Relaxed structures from a DFT study of these cases:
- an O vacancy with added F near the interface of amorphous HfO2 on amorphous InGaZnO4
- an O vacancy near the interface of amorphous HfO2 on amorphous InGaZnO4

They can include metastable forms and reference structures, such as a clean host or a free molecule. Learned potentials proposed many of the starting structures, and made any amorphous part.

A periodic cell (FGa20Hf40In20O159Zn20, charge +1), relaxed in r2SCAN:
260
Lattice="11 0 0 0 11 0 0 0 26.3517" pbc="T T T"
O 7.869 1.032 0.029
O 6.075 8.402 0.079
In 1.74 9.341 0.21
O 4.407 5.739 0.444
O 5.193 0.092 0.454
Ga 0.907 4.396 0.711
O 3.443 8.283 0.696
In 9.482 2.206 0.853
O 10.402 5.642 0.887
Zn 5.254 2.034 0.981
O 0.221 8.008 1.117
O 7.635 9.779 1.526
Zn 7.009 7.557 1.603
O 7.222 5.467 1.681
In 4.841 9.589 1.821
In 9.711 9.607 1.842
O 0.757 10.34 1.829
In 1.906 1.08 1.889
Zn 7.282 0.603 2.046
O 0.89 2.946 2.037
O 1.873 5.454 1.963
O 3.693 2.174 2.183
Ga 9.033 5.546 2.225
In 3.68 6.62 2.245
O 6.684 2.443 2.32
O 8.812 7.487 2.328
Ga 0.672 6.823 2.478
O 9.272 0.88 2.614
O 9.261 3.691 2.636
Zn 2.88 3.786 2.843
Zn 6.209 4.227 2.802
O 5.401 7.787 2.801
O 3.208 10.488 2.824
O 1.982 7.875 3.191
O 4.52 4.808 3.387
O 5.853 10.9 3.375
Ga 1.599 9.68 3.544
O 10.48 5.966 3.648
Zn 4.238 0.979 3.701
Zn 8.147 2.5 3.839
In 0.112 3.884 3.815
O 10.359 9.333 3.921
O 1.224 0.685 4.086
In 9.149 7.635 4.518
In 10.194 0.415 4.573
O 2.002 4.097 4.609
O 7.669 6.032 4.598
O 3.755 6.765 4.831
In 5.848 7.242 4.798
Ga 6.855 10.421 4.807
O 6.777 3.301 5.049
O 7.337 8.709 4.996
O 8.173 0.714 5.221
O 10.181 2.64 5.177
O 3.743 1.81 5.376
In 3.81 4.702 5.44
O 2.114 9.524 5.388
Ga 7.255 4.835 5.933
Ga 2.995 8.014 5.886
In 2.036 0.657 6.077
Zn 5.458 2.15 6.05
O 5.949 0.097 6.282
O 5.615 5.602 6.38
O 9.895 7.539 6.499
O 10.967 10.75 6.483
O 4.714 8.439 6.649
Zn 0.395 8.818 6.72
Ga 10.6 3.009 6.931
Ga 7.744 0.976 7.081
O 1.797 7.386 7.119
O 0.052 4.747 7.306
O 8.332 4.902 7.434
Zn 1.787 5.537 7.419
Ga 4.859 10.118 7.401
O 3.3 4.39 7.508
O 0.997 1.927 7.605
Ga 9.769 6.087 7.569
O 6.46 2.232 7.706
O 3.147 10.739 7.716
O 9.181 2.15 7.781
Zn 5.282 6.938 7.818
O 8.446 10.578 8.058
In 10.405 0.341 8.435
O 6.95 7.266 8.72
O 0.655 9.469 8.794
In 7.773 3.463 8.954
O 5.726 10.365 8.974
Zn 2.075 2.203 9.135
Ga 4.299 4.439 9.153
In 7.516 9.163 9.219
O 4.127 6.326 9.279
O 10.272 6.615 9.32
Ga 2.416 9.981 9.272
Zn 5.478 1.301 9.385
O 3.952 2.646 9.538
O 6.069 4.526 9.912
Ga 10.909 8.294 10.025
O 3.645 8.879 10.093
O 2.127 0.451 10.284
O 7.097 1.972 10.281
O 10.093 0.906 10.382
O 9.284 9.006 10.512
O 9.049 3.942 10.554
In 6.325 6.576 10.626
Ga 3.148 7.143 10.743
Ga 9.557 5.687 10.764
O 1.486 2.738 10.958
O 1.351 7.843 11.099
O 6.535 8.819 11.114
O 2.797 5.286 11.234
Ga 4.929 9.797 11.194
O 5.053 0.618 11.287
In 8.287 0.678 11.305
Zn 0.619 0.657 11.59
In 3.4 1.801 11.614
O 8.171 6.485 11.607
Zn 6.251 3.066 11.763
Ga 1.369 4.312 11.783
O 10.808 5.208 12.031
O 4.714 6.78 12.002
O 4.488 3.429 12.437
In 8.563 8.484 12.464
In 9.437 3.299 12.582
O 0.222 9.972 12.57
Ga 4.019 5.189 12.721
O 7.653 2.167 12.889
O 4.236 9.398 12.866
Ga 0.997 8.358 13.009
O 8.139 10.557 12.986
O 10.635 1.696 13.164
O 2.479 0.975 13.292
F 6.525 4.707 13.384
O 1.977 6.746 13.494
O 10.353 7.501 13.454
O 1.323 3.965 13.634
Zn 5.487 8.163 13.598
O 7.291 7.803 13.908
Zn 10.13 10.775 13.899
O 9.342 4.657 14.137
Hf 0.205 5.768 14.22
Zn 7.93 6.092 14.195
Zn 3.247 10.34 14.175
Hf 1.335 2.099 14.489
Hf 7.298 0.964 14.648
O 4.178 5.483 14.56
O 1.84 8.877 14.759
O 5.579 2.276 15.098
Hf 3.006 7.178 15.289
Hf 5.589 4.258 15.36
O 4.758 8.173 15.438
O 8.833 10.871 15.395
O 0.541 0.32 15.491
O 8.339 2.368 15.704
O 5.964 10.829 15.707
O 2.773 2.592 15.86
O 10.976 2.808 15.919
O 7.265 5.23 15.874
O 1.627 5.702 15.854
O 10.159 6.008 16.002
O 3.197 10.79 16.059
Hf 9.194 4.222 16.297
Hf 4.461 1.251 16.545
Hf 9.884 1.14 16.551
Hf 1.273 9.753 16.695
O 7.559 7.826 16.874
Hf 5.988 9.077 16.923
O 10.808 8.254 17.125
O 2.414 7.865 17.156
O 5.236 4.274 17.277
Hf 1.737 3.321 17.527
Hf 0.618 6.431 17.504
O 10.882 4.315 17.704
O 10.327 10.581 17.783
O 5.852 1.51 18.005
O 5.177 7.485 18.009
O 8.307 4.537 18.056
Hf 6.794 6.081 18.078
Hf 8.996 8.681 18.107
O 9.289 1.937 18.316
O 3.432 2.248 18.276
O 7.526 10.077 18.257
O 2.115 10.252 18.383
O 4.899 10.037 18.468
O 2.117 5.117 18.578
O 0.965 1.942 18.694
Hf 3.536 8.503 19.002
Hf 5.205 3.234 19.136
O 8.149 7.13 19.21
Hf 9.831 3.709 19.352
O 10.593 6.13 19.351
Hf 6.278 0.251 19.661
Hf 9.842 0.383 19.654
Hf 2.574 0.807 19.7
O 5.853 5.246 19.657
O 1.659 7.737 19.673
O 9.992 9.056 19.906
O 6.827 2.489 20.157
O 4.557 1.267 20.364
Hf 1.391 5.744 20.397
O 8.684 4.725 20.615
O 3.002 9.9 20.607
O 8.136 0.046 20.665
O 0.596 0.162 20.669
O 4.262 7.592 20.662
O 9.74 2.13 20.794
O 4.158 3.836 20.785
O 0.429 4.021 20.752
Hf 9.258 6.644 20.946
Hf 0.816 9.091 21.031
O 2.285 2.008 21.371
O 5.989 9.954 21.422
Hf 4.675 5.726 21.566
Hf 7.458 3.551 21.729
O 0.164 7.043 21.753
O 7.909 7.843 21.825
Hf 0.411 2.235 21.904
O 2.552 5.933 22.003
Hf 4.117 2.335 22.317
O 6.518 5.248 22.265
Hf 4.195 9.223 22.254
Hf 7.908 9.795 22.316
O 10.084 9.582 22.529
O 2.095 8.684 22.599
O 4.02 0.219 22.833
O 6.138 2.405 22.874
O 8.969 5.716 22.905
O 5.101 7.415 23.101
O 4.167 4.295 23.206
O 8.661 2.968 23.252
O 0.64 0.822 23.469
O 0.386 3.405 23.544
Hf 1.538 6.971 23.466
Hf 7.246 6.767 23.562
O 8.519 0.17 23.926
O 7.296 8.8 24.07
O 3.26 2.127 24.286
Hf 10.382 10.445 24.345
Hf 9.695 4.431 24.353
O 6.117 0.303 24.547
O 3.939 9.272 24.532
Hf 7.294 1.998 24.57
O 0.095 6.034 24.611
O 2.956 6.34 24.71
Hf 4.121 0.249 24.858
O 5.894 5.838 24.869
O 0.609 8.646 24.871
Hf 1.207 2.079 25.026
Hf 4.034 4.359 25.173
O 8.47 6.367 25.301
Hf 4.575 7.421 25.335
O 5.591 3.058 25.706
O 8.271 3.585 25.654
Hf 7.261 10.025 25.767
O 10.767 0.838 25.908
Hf 10.156 7.3 25.866
O 9.299 9.282 25.883
O 10.769 3.375 25.96
O 2.285 3.708 26.009
O 2.376 0.414 26.11
Zn 6.923 4.898 26.215

A periodic cell (FGa20Hf40In20O159Zn20, charge +1), relaxed in HSE06:
260
Lattice="11 0 0 0 11 0 0 0 26.3517" pbc="T T T"
O 7.894 1.056 0.01
O 6.08 8.42 0.08
In 1.719 9.35 0.245
O 4.369 5.749 0.431
O 5.187 0.088 0.458
Ga 0.862 4.372 0.718
O 3.44 8.309 0.664
O 10.37 5.632 0.848
In 9.481 2.199 0.896
Zn 5.245 2.033 1.005
O 0.202 8.01 1.115
O 7.672 9.809 1.494
Zn 7.01 7.546 1.596
O 7.199 5.463 1.719
In 4.84 9.596 1.825
O 0.747 10.329 1.849
In 1.878 1.07 1.94
O 1.853 5.438 1.937
In 9.71 9.601 1.893
O 0.835 2.909 2.01
Zn 7.282 0.598 2.09
O 3.667 2.159 2.189
Ga 9.018 5.551 2.233
In 3.654 6.635 2.219
O 6.676 2.438 2.296
O 8.816 7.501 2.308
Ga 0.669 6.815 2.459
O 9.269 3.696 2.626
O 9.271 0.892 2.656
Zn 2.936 3.796 2.847
O 5.38 7.788 2.759
O 3.205 10.471 2.811
Zn 6.242 4.208 2.958
O 1.992 7.871 3.123
O 4.509 4.904 3.406
O 5.873 10.868 3.418
O 10.486 5.963 3.616
Ga 1.629 9.656 3.583
Zn 4.241 0.942 3.702
Zn 8.206 2.465 3.849
In 0.126 3.889 3.8
O 10.346 9.333 3.945
O 1.223 0.635 4.103
O 7.728 6.037 4.539
In 9.162 7.636 4.538
O 2.022 4.078 4.552
In 10.207 0.4 4.651
In 5.861 7.234 4.719
O 6.777 3.365 4.916
O 3.744 6.9 4.9
Ga 6.864 10.428 4.886
O 7.333 8.7 4.97
O 10.231 2.663 5.184
O 8.192 0.728 5.255
O 3.761 1.714 5.381
O 2.122 9.498 5.427
In 3.705 4.885 5.452
Ga 7.306 4.838 5.886
Zn 5.454 2.192 6.017
In 2.046 0.644 6.096
Ga 3.06 8.073 6.094
O 5.696 5.679 6.266
O 6.011 0.115 6.375
O 9.962 7.532 6.485
O 0.006 10.776 6.55
O 4.79 8.531 6.709
Zn 0.418 8.843 6.769
Ga 10.669 3.069 6.934
Ga 7.765 1.026 7.153
O 0.125 4.793 7.348
O 1.861 7.49 7.34
O 3.368 4.502 7.45
O 8.396 4.88 7.369
Ga 4.906 10.177 7.505
O 1.043 1.948 7.592
O 6.52 2.371 7.573
Ga 9.793 6.094 7.573
Zn 5.683 7.041 7.679
O 9.27 2.182 7.786
O 3.18 10.801 7.754
Zn 1.807 5.633 7.912
O 8.529 10.573 8.011
In 10.387 0.442 8.524
O 7.279 7.318 8.697
O 0.647 9.592 8.914
In 7.804 3.477 8.964
Zn 2.125 2.25 9.101
Ga 4.35 4.572 9.053
O 5.768 10.379 9.089
O 4.564 6.534 9.159
O 10.291 6.606 9.344
In 7.62 9.24 9.255
Ga 2.422 10.088 9.294
Zn 5.532 1.441 9.491
O 3.961 2.731 9.559
O 6.14 4.56 9.667
O 7.385 1.648 9.844
O 2.452 5.516 9.861
Ga 10.979 8.257 10.023
O 3.657 8.998 10.078
O 2.158 0.532 10.373
Ga 3.26 7.193 10.419
In 6.349 6.529 10.5
O 9.356 8.935 10.549
O 10.124 0.991 10.564
O 9.125 3.904 10.6
O 1.275 2.9 10.781
Ga 9.645 5.654 10.811
O 1.458 7.852 11.069
O 6.593 8.729 11.104
Ga 5.042 9.849 11.109
O 5.088 0.696 11.318
Ga 1.814 4.561 11.27
In 8.183 0.95 11.486
Zn 0.654 0.281 11.602
In 3.452 1.907 11.608
O 8.136 6.254 11.666
O 0.153 5.199 11.822
O 4.556 6.703 11.777
In 10.494 3.001 11.947
O 3.402 3.998 12.064
In 8.546 8.374 12.366
O 0.212 9.769 12.657
O 4.454 9.447 12.845
Ga 1.074 8.165 12.927
Ga 3.97 5.451 12.957
O 8.087 10.562 12.969
O 7.62 2.237 13.054
Zn 7.856 4.223 13.052
O 10.75 1.402 13.204
F 5.873 4.502 13.15
O 2.621 0.999 13.286
O 10.46 7.278 13.305
O 2.231 6.477 13.367
O 1.207 3.706 13.631
Zn 5.704 8.429 13.756
O 9.627 4.245 13.852
Zn 10.021 10.627 13.881
Hf 0.269 5.516 14.023
O 7.454 7.88 13.975
Zn 3.304 10.31 14.051
Hf 1.331 1.958 14.502
Hf 7.257 0.938 14.621
O 1.927 8.706 14.626
O 4.233 5.458 14.795
O 5.491 2.229 15.187
O 7.456 4.952 15.229
Zn 8.326 6.871 15.283
Hf 3.046 7.113 15.317
Hf 5.658 4.195 15.424
O 8.756 10.79 15.406
O 4.795 8.123 15.473
O 0.447 0.147 15.581
O 5.895 10.775 15.724
O 8.287 2.253 15.777
O 1.537 5.715 15.758
O 10.035 5.989 15.765
O 2.736 2.474 15.941
O 10.976 2.636 15.989
O 3.148 10.681 15.965
Hf 9.218 4.076 16.105
Hf 9.808 1.024 16.581
Hf 4.411 1.139 16.604
Hf 1.396 9.669 16.61
O 7.583 7.745 16.881
Hf 5.95 9.082 16.984
O 2.401 7.812 17.144
O 10.736 8.261 17.113
O 5.487 4.391 17.36
Hf 0.533 6.399 17.395
Hf 1.661 3.254 17.529
O 10.845 4.362 17.544
O 8.29 4.715 17.792
O 5.816 1.511 18.036
O 10.009 10.594 18.001
O 5.17 7.52 18.094
Hf 8.99 8.715 18.241
O 9.294 2.104 18.288
O 3.392 2.256 18.32
Hf 6.708 6.084 18.321
O 7.349 9.953 18.307
O 2.023 10.291 18.341
O 4.761 10.109 18.379
O 2.039 5.121 18.497
O 0.896 1.944 18.774
Hf 3.48 8.524 19.059
Hf 5.168 3.208 19.197
Hf 9.78 3.917 19.266
O 10.542 6.088 19.279
O 8.036 7.205 19.304
Hf 6.237 0.248 19.688
Hf 9.806 0.676 19.708
Hf 2.512 0.813 19.742
O 1.626 7.766 19.672
O 5.738 5.262 19.794
O 9.967 8.727 20.017
O 6.793 2.509 20.194
Hf 1.386 5.794 20.349
O 4.524 1.265 20.378
O 8.504 4.844 20.436
O 8.157 0.042 20.62
O 2.968 9.925 20.597
O 0.509 0.164 20.667
O 0.387 4.095 20.692
O 4.212 7.614 20.691
O 9.626 2.369 20.844
O 4.104 3.806 20.818
Hf 9.258 6.713 20.939
Hf 0.734 9.098 21.076
O 2.237 2.011 21.409
O 5.987 9.961 21.403
Hf 4.64 5.704 21.649
Hf 7.555 3.575 21.76
O 0.177 7.004 21.75
Hf 0.38 2.381 21.938
O 7.915 7.841 21.885
O 2.523 5.908 21.979
Hf 4.12 2.328 22.342
O 6.498 5.214 22.314
Hf 4.172 9.216 22.272
Hf 7.896 9.796 22.341
O 10.086 9.568 22.532
O 2.079 8.676 22.586
O 4.019 0.216 22.836
O 8.941 5.599 22.813
O 6.162 2.447 22.859
O 5.088 7.395 23.091
O 4.143 4.287 23.229
O 8.684 2.948 23.325
O 0.555 0.897 23.45
Hf 1.533 6.955 23.459
O 0.416 3.49 23.558
Hf 7.234 6.742 23.56
O 8.498 0.136 23.916
O 7.236 8.811 24.058
O 3.245 2.108 24.293
Hf 9.654 4.479 24.412
Hf 10.367 10.459 24.363
O 3.959 9.269 24.492
O 6.102 0.351 24.566
Hf 7.263 2.05 24.608
O 0.085 6.063 24.596
O 2.964 6.343 24.686
Hf 4.11 0.243 24.873
O 5.897 5.868 24.903
O 0.615 8.666 24.883
Hf 1.19 2.065 25.033
Hf 3.981 4.382 25.194
O 8.514 6.36 25.205
Hf 4.581 7.439 25.343
O 5.55 3.09 25.727
O 8.217 3.638 25.675
O 9.28 9.27 25.837
Hf 7.262 10.048 25.76
O 10.777 0.805 25.912
O 10.726 3.337 25.949
Hf 10.156 7.331 25.86
O 2.241 3.713 25.997
O 2.366 0.405 26.111
Zn 6.813 4.851 26.292

A periodic cell (Ga20Hf40In20O160Zn20), relaxed in r2SCAN:
260
Lattice="11 0 0 0 11 0 0 0 26.3517" pbc="T T T"
O 7.872 1.037 0.008
O 6.078 8.398 0.074
In 1.724 9.341 0.224
O 5.175 0.088 0.449
O 4.385 5.733 0.434
Ga 0.889 4.371 0.718
O 3.445 8.291 0.67
In 9.475 2.216 0.873
O 10.388 5.639 0.898
Zn 5.245 2.038 0.985
O 0.208 8.01 1.108
O 7.627 9.802 1.513
Zn 7.006 7.562 1.612
O 7.194 5.472 1.733
In 4.839 9.599 1.831
O 0.754 10.332 1.838
In 1.889 1.076 1.927
In 9.702 9.625 1.866
O 0.817 2.903 2.006
O 1.857 5.418 1.969
Zn 7.272 0.615 2.066
O 3.683 2.173 2.189
In 3.655 6.625 2.228
O 6.679 2.462 2.277
Ga 9.011 5.559 2.261
O 8.813 7.513 2.319
Ga 0.657 6.808 2.456
O 9.272 0.879 2.621
O 9.253 3.698 2.646
O 5.378 7.79 2.782
O 3.204 10.473 2.84
Zn 2.953 3.791 2.894
Zn 6.209 4.223 2.945
O 1.981 7.867 3.129
O 4.501 4.913 3.445
O 5.864 10.906 3.406
O 10.475 5.976 3.646
Ga 1.602 9.651 3.585
Zn 4.235 0.959 3.715
Zn 8.165 2.487 3.836
In 0.124 3.895 3.799
O 10.364 9.358 3.937
O 1.233 0.667 4.089
In 9.156 7.669 4.543
In 10.204 0.443 4.62
O 2.015 4.05 4.59
O 7.703 6.07 4.583
In 5.828 7.26 4.762
O 6.755 3.392 4.91
O 3.698 6.878 4.936
Ga 6.868 10.472 4.869
O 7.328 8.741 4.971
O 8.183 0.798 5.224
O 10.235 2.688 5.21
O 3.747 1.778 5.376
O 2.077 9.489 5.442
In 3.668 4.867 5.545
Ga 7.281 4.849 5.913
Zn 5.444 2.232 6.011
In 2.033 0.686 6.094
Ga 3.018 8.064 6.121
O 5.996 0.18 6.34
O 5.65 5.655 6.311
O 9.967 7.584 6.491
O 0.006 10.835 6.519
O 4.78 8.555 6.662
Zn 0.42 8.889 6.776
Ga 10.681 3.125 6.95
Ga 7.785 1.101 7.137
O 0.128 4.841 7.405
O 8.38 4.917 7.398
O 1.855 7.512 7.42
Ga 4.895 10.214 7.454
O 1.05 1.997 7.63
O 6.53 2.439 7.555
O 3.284 4.538 7.576
Ga 9.779 6.141 7.572
Zn 5.618 7.061 7.68
O 3.168 10.813 7.724
O 9.276 2.251 7.816
O 8.551 10.624 7.938
Zn 1.773 5.692 8.118
In 10.422 0.483 8.497
O 7.266 7.379 8.597
O 0.648 9.634 8.857
In 7.755 3.512 8.997
O 5.746 10.431 9.036
Zn 2.153 2.392 9.106
Ga 4.296 4.615 9.181
O 4.532 6.589 9.191
In 7.607 9.306 9.19
O 10.318 6.642 9.33
Ga 2.426 10.109 9.281
Zn 5.546 1.438 9.496
O 4.018 2.728 9.557
O 7.419 1.617 9.821
O 6.115 4.608 9.759
Ga 10.946 8.331 9.991
O 2.504 5.5 10.114
O 3.647 9.016 10.096
O 2.139 0.569 10.337
In 6.378 6.641 10.449
O 10.212 1.053 10.539
Ga 3.25 7.216 10.523
O 9.343 9.078 10.483
O 8.969 3.943 10.744
Ga 9.652 5.699 10.805
O 1.495 3.037 10.864
O 1.408 7.914 11.046
O 6.584 8.811 11.048
Ga 5.023 9.876 11.123
O 5.102 0.709 11.328
In 8.238 0.82 11.438
O 8.182 6.457 11.514
In 3.451 1.921 11.604
Zn 0.75 0.245 11.662
In 10.595 2.925 11.692
Ga 1.925 4.689 11.754
O 0.044 5.142 11.86
O 4.648 6.748 11.853
O 3.603 3.951 12.193
In 8.559 8.423 12.362
O 0.142 9.755 12.639
Zn 7.955 3.999 12.803
O 4.406 9.439 12.83
Ga 4.671 5.229 12.863
Ga 0.998 8.132 12.92
O 7.655 2.076 13
O 8.144 10.48 12.963
O 2.518 0.946 13.231
O 10.716 1.452 13.157
O 2.004 6.442 13.27
O 10.339 7.305 13.348
O 6.268 4.571 13.401
O 1.187 3.765 13.561
Zn 5.62 8.325 13.699
O 7.376 7.818 13.907
Zn 10.02 10.663 13.897
Zn 3.265 10.286 14.048
O 9.415 4.375 14.052
Hf 0.109 5.53 14.073
Hf 1.292 1.997 14.465
Hf 7.23 0.961 14.638
O 1.902 8.694 14.578
O 4.202 5.41 14.715
O 5.504 2.223 15.166
Zn 8.307 6.897 15.224
Hf 2.994 7.018 15.184
Hf 5.679 4.224 15.398
O 4.725 8.09 15.434
O 8.732 10.825 15.417
O 0.437 0.15 15.535
O 1.485 5.674 15.741
O 5.868 10.751 15.697
O 8.243 2.313 15.79
O 2.72 2.471 15.882
O 7.319 5.241 15.888
O 9.997 6.043 15.891
O 3.137 10.678 15.947
O 10.968 2.655 15.958
Hf 9.154 4.133 16.221
Hf 9.804 1.048 16.576
Hf 4.404 1.147 16.556
Hf 1.385 9.64 16.569
O 7.6 7.837 16.819
Hf 5.925 9.051 16.928
O 2.402 7.761 17.073
O 10.76 8.264 17.117
O 5.331 4.289 17.378
Hf 0.563 6.411 17.425
Hf 1.667 3.243 17.497
O 10.847 4.338 17.568
O 5.808 1.464 18.003
O 8.317 4.547 18.035
O 5.178 7.459 18.036
O 10.027 10.571 17.95
Hf 6.736 5.98 18.144
Hf 8.965 8.697 18.196
O 9.296 2.04 18.311
O 3.378 2.199 18.28
O 7.336 9.946 18.307
O 2.007 10.243 18.312
O 4.75 10.052 18.374
O 2.073 5.079 18.496
O 0.893 1.929 18.749
Hf 3.505 8.454 18.992
Hf 5.16 3.178 19.148
O 8.084 7.097 19.199
Hf 9.836 3.84 19.319
O 10.583 6.04 19.31
O 1.634 7.713 19.619
Hf 6.236 0.219 19.659
Hf 9.812 0.583 19.693
Hf 2.52 0.763 19.696
O 5.847 5.196 19.742
O 9.964 8.726 19.993
O 6.793 2.432 20.154
O 4.511 1.228 20.357
Hf 1.421 5.736 20.351
O 8.148 0.009 20.62
O 8.65 4.779 20.601
O 4.235 7.561 20.646
O 2.965 9.863 20.565
O 0.532 0.115 20.652
O 0.464 4.032 20.735
O 4.101 3.805 20.783
O 9.662 2.274 20.851
Hf 9.262 6.715 20.92
Hf 0.772 9.05 21.025
O 2.249 1.957 21.377
O 5.97 9.942 21.399
Hf 4.679 5.685 21.594
Hf 7.495 3.515 21.702
O 0.196 6.989 21.737
O 7.856 7.833 21.819
Hf 0.397 2.309 21.926
O 2.556 5.908 21.984
Hf 4.171 9.193 22.244
Hf 4.103 2.304 22.309
O 6.526 5.19 22.302
Hf 7.89 9.778 22.32
O 10.066 9.545 22.523
O 2.082 8.661 22.578
O 4.003 0.187 22.817
O 6.134 2.384 22.841
O 8.989 5.749 22.9
O 5.093 7.387 23.078
O 4.162 4.269 23.207
O 8.642 2.988 23.29
O 0.592 0.847 23.455
O 0.393 3.447 23.549
Hf 1.533 6.94 23.451
Hf 7.248 6.742 23.554
O 8.503 0.151 23.904
O 7.277 8.789 24.063
O 3.234 2.095 24.264
Hf 10.364 10.442 24.341
Hf 9.662 4.465 24.383
O 6.101 0.309 24.546
O 3.943 9.252 24.5
Hf 7.254 2.029 24.589
O 0.098 6.04 24.628
O 2.963 6.325 24.688
Hf 4.105 0.232 24.852
O 5.895 5.838 24.883
O 0.603 8.652 24.866
Hf 1.19 2.062 25.031
Hf 4.014 4.359 25.176
O 8.475 6.339 25.297
Hf 4.577 7.418 25.334
O 5.562 3.041 25.685
O 8.238 3.606 25.682
Hf 7.254 10.032 25.762
O 10.758 0.819 25.903
O 10.745 3.367 25.943
Hf 10.148 7.311 25.87
O 9.282 9.278 25.867
O 2.271 3.694 26.002
O 2.368 0.409 26.106
Zn 6.901 4.916 26.269
